Relaxed structures from a DFT study of the reaction CH3* → CH3(g) (desorption of a radical) at a surface P atom on otherwise H-covered In0.5Ga0.5P(001)-2×2

They can include metastable forms and reference structures, such as a clean host or a free molecule. Learned potentials proposed many of the starting structures, and made any amorphous part.

A slab (CGa12H18In12P32), relaxed in r2SCAN+rVV10 with the first 28 atoms held:
75
Lattice="11.3226 0 0 0 11.3226 0 0 0 25" pbc="T T F"
H 0.646 0.646 6
H 6.308 0.646 6
H 2.184 2.184 6
H 7.846 2.184 6
H 5.015 5.015 6
H 10.676 5.015 6
H 0.646 6.308 6
H 6.308 6.308 6
H 2.184 7.846 6
H 7.846 7.846 6
H 5.015 10.676 6
H 10.676 10.676 6
P 1.415 1.415 6.929
P 7.077 1.415 6.929
P 4.246 4.246 6.929
P 9.907 4.246 6.929
P 1.415 7.077 6.929
P 7.077 7.077 6.929
P 4.246 9.907 6.929
P 9.907 9.907 6.929
Ga 2.831 0 8.344
In 8.492 0 8.344
Ga 0 2.831 8.344
Ga 5.661 2.831 8.344
In 2.831 5.661 8.344
Ga 8.492 5.661 8.344
In 0 8.492 8.344
In 5.661 8.492 8.344
P 4.237 1.456 9.665
P 1.405 4.131 9.733
P 7.235 4.103 9.65
P 9.933 1.562 9.807
P 9.799 7.072 9.77
P 4.15 7.182 9.823
P 7.117 9.905 9.847
P 1.48 10.015 9.769
Ga 0.034 0.097 10.994
Ga 2.857 2.813 11.008
In 5.742 5.635 10.988
Ga 8.57 8.59 11.081
In 5.696 0.086 11.333
Ga 8.55 2.888 11.287
In 0.006 5.628 11.264
In 2.845 8.63 11.442
P 1.502 1.394 12.284
P 4.222 4.171 12.339
P 7.143 7.235 12.328
P 9.964 10.025 12.295
P 7.18 1.576 12.831
P 9.84 4.243 12.787
P 1.474 7.007 12.897
P 4.385 9.926 12.992
Ga 5.473 2.999 13.943
Ga 3.144 5.577 13.9
Ga 5.817 8.279 13.94
Ga 8.75 11.299 13.88
In 0.095 2.64 13.987
In 2.857 0.294 14.138
In 8.438 5.956 14.068
In 11.119 8.59 14.076
P 7.71 9.365 15.017
P 2.247 3.683 15.137
P 6.319 4.938 15.121
P 4.809 6.57 15.261
P 0.688 10.709 15.285
P 10.339 0.852 15.446
P 3.86 2.174 15.506
P 9.233 7.834 15.62
H 7.319 9.832 16.295
H 1.953 4.093 16.46
H 0.924 10.388 16.642
H 7.374 3.654 16.88
C 6.632 4.455 16.867
H 5.712 4.093 17.327
H 7.013 5.309 17.427
